Relaxed structures: I4/mmm TiGa3(112) on I41/a CaMoO4(001)

1 cell of TiGa3(112) on 1 of CaMoO4(001), with [11-1] along [100]; the film is strained by +2.2% and −1.8% in the plane and +0.0% along its normal. The learned potential PET-MAD placed the film on the substrate, for up to three pairs of terminations. DFT then relaxed up to 6 Å on each side of the interface, with the rest of the substrate held and the rest of the film rigid, and the same atoms of each slab alone.

The interface (7 Ca, 18 Ga, 7 Mo, 28 O and 6 Ti atoms), relaxed in r2SCAN+rVV10:
66
Lattice="5.2092 0 0 0 5.2092 0 0 0 46.08" pbc="T T F"
O 4.327 1.164 6.898
O 0.876 4.057 6.896
Mo 5.205 0.004 7.871
Ca 2.602 2.605 7.924
O 1.283 0.893 8.775
O 3.923 4.317 8.774
O 3.955 1.758 9.71
O 1.255 3.451 9.712
Ca 2.603 0 10.648
Mo 0 2.604 10.652
O 0.802 1.357 11.624
O 4.406 3.852 11.624
O 3.404 1.343 12.533
O 1.805 3.866 12.533
Ca 0 0 13.501
Mo 2.605 2.605 13.501
O 1.343 1.805 14.469
O 3.866 3.404 14.469
O 3.866 0.799 15.359
O 1.343 4.41 15.359
Mo 2.605 0 16.327
Ca 0 2.605 16.327
O 1.805 1.262 17.295
O 3.404 3.947 17.295
O 4.41 1.262 18.186
O 0.799 3.947 18.186
Mo 0 0 19.153
Ca 2.605 2.605 19.153
O 1.262 0.799 20.122
O 3.947 4.41 20.122
O 4.004 1.772 21.002
O 1.211 3.43 21.015
Ca 2.593 0.008 21.966
Mo 5.203 2.606 22.005
O 0.953 1.455 23
O 4.218 3.767 22.97
O 3.565 1.24 23.742
O 1.628 3.992 23.779
Mo 2.655 2.646 24.438
Ca 0.008 0.031 24.748
O 3.803 3.477 25.624
O 1.687 1.858 25.819
Ga 3.928 3.127 27.578
Ti 1.443 1.721 27.71
Ga 4.071 0.621 27.887
Ga 1.067 4.323 27.858
Ti 2.862 4.4 29.902
Ga 2.83 1.8 30.041
Ga 0.269 0.501 30.064
Ga 0.235 3.066 30.072
Ga 1.694 0.488 32.269
Ti 4.294 1.802 32.272
Ga 1.696 3.115 32.27
Ga 4.246 4.406 32.276
Ga 3.115 0.501 34.522
Ga 0.512 1.795 34.52
Ga 3.112 3.097 34.523
Ti 0.508 4.401 34.522
Ga 1.884 4.402 36.717
Ga 4.528 0.493 36.774
Ga 4.531 3.106 36.775
Ti 1.971 1.795 36.867
Ti 3.28 4.408 38.868
Ga 0.763 0.436 39.042
Ga 0.782 3.153 39.045
Ga 3.65 1.805 39.179

The slab of I41/a CaMoO4(001) alone (7 Ca, 7 Mo and 28 O atoms), relaxed in r2SCAN+rVV10:
42
Lattice="5.2092 0 0 0 5.2092 0 0 0 32" pbc="T T F"
O 4.327 1.164 6.57
O 0.876 4.057 6.569
Mo 5.205 0.004 7.544
Ca 2.602 2.605 7.597
O 1.283 0.893 8.447
O 3.923 4.317 8.446
O 3.955 1.758 9.383
O 1.255 3.451 9.385
Ca 2.603 0 10.32
Mo 0 2.604 10.325
O 0.802 1.357 11.297
O 4.406 3.852 11.296
O 3.404 1.343 12.206
O 1.805 3.866 12.206
Ca 0 0 13.174
Mo 2.605 2.605 13.174
O 1.343 1.805 14.142
O 3.866 3.404 14.142
O 3.866 0.799 15.032
O 1.343 4.41 15.032
Mo 2.605 0 16
Ca 0 2.605 16
O 1.805 1.262 16.968
O 3.404 3.947 16.968
O 4.41 1.262 17.858
O 0.799 3.947 17.858
Mo 0 0 18.826
Ca 2.605 2.605 18.826
O 1.262 0.799 19.794
O 3.947 4.41 19.794
O 3.964 1.802 20.695
O 1.245 3.407 20.695
Ca 2.604 0 21.67
Mo 0 2.604 21.67
O 0.85 1.353 22.614
O 4.358 3.856 22.613
O 3.499 1.315 23.527
O 1.709 3.892 23.526
Mo 2.604 2.604 24.427
Ca 5.208 5.208 24.394
O 1.45 1.736 25.412
O 3.758 3.472 25.412

The strained slab of I4/mmm TiGa3(112) alone (18 Ga and 6 Ti atoms), relaxed in r2SCAN+rVV10:
24
Lattice="5.2092 0 0 0 5.2092 0 0 0 25.6" pbc="T T F"
Ga 1.214 4.431 6.933
Ga 4.067 0.578 7.09
Ga 4.065 3.076 7.09
Ti 1.506 1.827 7.318
Ti 2.842 4.433 9.274
Ga 0.294 0.533 9.417
Ga 2.985 1.828 9.444
Ga 0.295 3.123 9.417
Ga 4.281 4.433 11.643
Ga 1.698 0.523 11.669
Ti 4.306 1.829 11.697
Ga 1.698 3.134 11.668
Ga 3.117 0.533 13.93
Ga 0.514 1.826 13.928
Ga 3.114 3.128 13.93
Ti 0.51 4.432 13.93
Ga 1.887 4.433 16.125
Ga 4.53 0.524 16.182
Ga 4.534 3.138 16.182
Ti 1.973 1.826 16.275
Ti 3.282 4.439 18.276
Ga 0.766 0.467 18.45
Ga 0.784 3.184 18.453
Ga 3.652 1.836 18.587
